Relaxed surfaces of ThGe (Fm-3m)

Miller indices refer to the conventional cell with roughly a = 6.0 Å. A slab's termination, or an adsorbate's site, needn't be the most stable one. Unless it was free, the lattice is the bulk crystal's, which may come from another functional.

A (100) slab (5 Ge and 5 Th atoms), relaxed in PBEsol:
10
Lattice="4.2518 0 0 0 4.2518 0 0 0 27.6458" pbc="T T F"
Ge 2.126 2.126 7.76
Th 0 0 7.921
Ge 0 0 10.822
Th 2.126 2.126 10.814
Th 0 0 13.823
Ge 2.126 2.126 13.823
Ge 0 0 16.824
Th 2.126 2.126 16.831
Th 0 0 19.725
Ge 2.126 2.126 19.886
